Relaxed surfaces of NdWN3 (Pna21)

Miller indices refer to the conventional cell with roughly a = 5.6 Å, b = 5.6 Å, c = 8.0 Å. A slab's termination, or an adsorbate's site, needn't be the most stable one. Unless it was free, the lattice is the bulk crystal's, which may come from another functional.

A (100) slab (24 N, 8 Nd and 8 W atoms), relaxed in r2SCAN:
40
Lattice="5.5802 0 0 0 8.0667 0 0 0 26.4663" pbc="T T F"
N 4.454 4.191 8.027
N 4.473 7.959 8.021
Nd 5.421 2.059 8.751
N 2.413 6.079 8.936
N 2.983 2.034 9.09
W 3.022 4.156 9.118
W 3.043 8.012 9.111
Nd 0.066 6.082 9.188
N 1.054 0.279 10.121
N 1.021 3.782 10.124
N 3.857 4.307 10.727
N 3.888 7.827 10.719
Nd 2.775 2.08 11.613
W 0.146 0.181 11.747
N 0.303 6.042 11.738
W 0.186 4.157 11.773
N 5.159 2.006 11.874
Nd 2.839 6.109 12.106
N 1.553 0.27 12.988
N 1.56 3.76 12.981
N 4.343 4.303 13.478
N 4.35 7.794 13.485
Nd 0.049 2.076 14.36
N 2.369 6.039 14.592
W 2.976 0.123 14.693
N 3.093 2.009 14.728
W 2.937 4.214 14.719
Nd 5.565 6.113 14.853
N 1.066 0.274 15.739
N 1.098 3.794 15.747
N 3.844 4.313 16.345
N 3.811 7.815 16.342
W 0.232 0.123 17.348
Nd 2.856 2.049 17.278
W 0.252 3.979 17.355
N 0.193 6.067 17.376
N 5.203 2.045 17.53
Nd 2.631 6.093 17.715
N 1.664 0.158 18.439
N 1.683 3.926 18.445

A (010) slab (24 N, 8 Nd and 8 W atoms), relaxed in r2SCAN with the first 16 atoms held:
40
Lattice="5.6222 0 0 0 8.0667 0 0 0 27.0548" pbc="T T F"
N 5.575 2.04 11.74
W 0.147 3.849 12.085
Nd 2.612 5.996 12.086
Nd 3.01 1.962 12.179
W 5.475 7.883 12.18
N 0.047 6.073 12.525
N 1.639 0.313 13.34
N 1.555 3.75 13.35
N 4.451 0.313 13.715
N 4.366 3.75 13.705
N 2.858 6.073 14.53
Nd 0.199 1.962 14.876
W 2.664 7.883 14.875
W 2.958 3.849 14.97
Nd 5.423 5.996 14.969
N 2.764 2.04 15.315
N 0.967 0.072 8.256
N 4.548 3.982 8.38
N 2.834 6.075 9.081
Nd 0.009 2.029 9.35
Nd 5.474 6.092 9.278
W 2.407 7.953 9.328
W 3.082 4.006 9.426
N 2.752 2.038 9.483
N 1.06 4.319 10.472
N 4.334 7.89 10.682
N 1.489 7.79 10.88
N 3.89 4.207 11.068
N 1.079 4.207 15.987
N 4.3 7.79 16.175
N 1.523 7.89 16.373
N 3.871 4.319 16.583
N 5.564 2.038 17.572
W 0.271 4.006 17.629
Nd 2.82 2.029 17.705
W 5.218 7.953 17.727
Nd 2.663 6.092 17.777
N 0.023 6.075 17.973
N 1.736 3.982 18.675
N 3.778 0.072 18.799

A (001) slab (24 N, 8 Nd and 8 W atoms), relaxed in r2SCAN with the first 14 atoms held:
40
Lattice="5.5802 0 0 0 5.6222 0 0 0 30.0039" pbc="T T F"
N 4.008 1.555 13.581
N 4.362 4.366 13.581
W 2.742 0.147 13.68
W 0.048 2.958 13.68
N 1.208 1.172 14.177
N 1.582 3.983 14.177
Nd 2.743 2.612 15.827
Nd 0.047 5.423 15.827
N 3.183 0.047 15.904
N 5.188 2.858 15.904
N 1.218 1.256 17.614
N 1.572 4.068 17.614
W 5.533 2.664 17.714
W 2.838 5.475 17.714
N 3.053 0.094 7.789
N 5.317 2.905 7.789
Nd 2.894 2.595 8.052
Nd 5.476 5.406 8.052
N 1.16 1.157 9.616
N 1.63 3.968 9.616
W 0.024 2.721 9.672
W 2.767 5.532 9.672
N 3.957 1.648 10.023
N 4.413 4.459 10.023
Nd 5.531 0.215 11.834
N 0.369 2.752 11.84
Nd 2.839 3.026 11.834
N 2.421 5.563 11.84
N 3.99 1.659 18.167
N 4.38 4.47 18.167
N 2.423 0 19.883
Nd 5.531 0.15 19.93
N 0.367 2.811 19.883
Nd 2.839 2.961 19.93
W 2.709 0.13 21.688
N 4.164 1.408 21.69
W 0.081 2.941 21.688
N 4.206 4.219 21.69
N 1.34 1.354 22.101
N 1.45 4.165 22.101

A (111) slab (36 N, 12 Nd and 12 W atoms), relaxed in r2SCAN with the first 22 atoms held:
60
Lattice="7.9214 0 0 3.931 8.9865 0 0 0 25.835" pbc="T T F"
Nd 7.688 8.92 10.965
N 9.547 4.341 11.315
N 7.843 6.651 11.844
N 1.72 1.482 11.867
W 6.035 6.043 11.955
W 9.928 6.013 12.016
N 6.209 2.012 12.14
N 3.897 5.883 12.056
N 10.167 8.178 12.652
Nd 4.105 3.46 12.934
Nd 8 3.431 12.994
N 5.653 7.932 13.152
N 3.965 0.72 13.419
W 5.855 0.768 13.546
W 1.827 0.739 13.607
N 6.142 5.121 13.608
N 9.574 5.661 13.86
N 7.941 1.022 14.156
N 2.209 2.841 14.37
Nd 3.757 7.175 14.52
Nd 7.783 7.204 14.46
N 5.616 2.595 14.87
N 4.532 7.424 7.563
N 11.137 7.453 7.575
N 7.825 7.444 8.151
N 5.79 3.852 8.511
W 6.009 8.073 8.518
W 9.655 7.958 8.593
N 2.066 3.996 8.683
N 2.074 0.829 9.034
Nd 3.961 5.408 9.208
Nd 7.926 5.113 9.321
N 5.802 0.639 9.375
N 7.895 2.521 9.944
W 1.912 2.707 9.929
W 5.848 2.74 9.897
N 9.969 6.869 10.053
N 5.635 7.313 10.194
N 3.943 2.622 10.449
Nd 7.784 0.183 10.94
N 6.152 4.497 10.963
W 2.05 4.304 15.429
N 3.868 5.025 15.471
N 7.93 4.134 15.611
W 6.017 4.32 15.594
N 2.299 0.377 15.67
N 9.656 8.483 15.668
Nd 7.773 1.483 16.439
N 6.522 6.442 16.387
Nd 4.068 2.024 16.756
W 6.143 8.134 17.032
N 2.168 3.733 17.278
N 5.609 3.984 17.4
N 4.364 8.062 17.477
W 9.403 8.367 17.573
Nd 3.877 5.675 17.823
Nd 8.087 5.009 17.876
N 6.189 0.957 18.077
N 7.587 8.827 18.066
N 9.687 6.651 18.326
